Relaxed crystal structures

V2O(AsO4) (C2/m), relaxed in r2SCAN:
{"group": "C2/m", "cell": {"a": 13.538, "b": 5.574, "c": 5.547, "beta": 113.59}, "sites": [["V", "2a", 0, 0, 0], ["V", "2c", 0, 0, 0.5], ["V", "4e", 0.25, 0.25, 0], ["As", "4i", 0.3752, 0, 0.6201], ["O", "4i", 0.127, 0, 0.9021], ["O", "4i", 0.2882, 0, 0.768], ["O", "4i", 0.3197, 0, 0.2892], ["O", "8j", 0.0528, 0.2456, 0.2978]]}

Co2O(AsO4) (I41/amd), relaxed in r2SCAN:
{"group": "I4_1/amd", "origin": 2, "cell": {"a": 5.516, "c": 12.224}, "sites": [["Co", "8c", 0, 0, 0], ["As", "4b", 0, 0.25, 0.375], ["O", "4a", 0, 0.75, 0.125], ["O", "16h", 0, -0.0094, 0.3032]]}
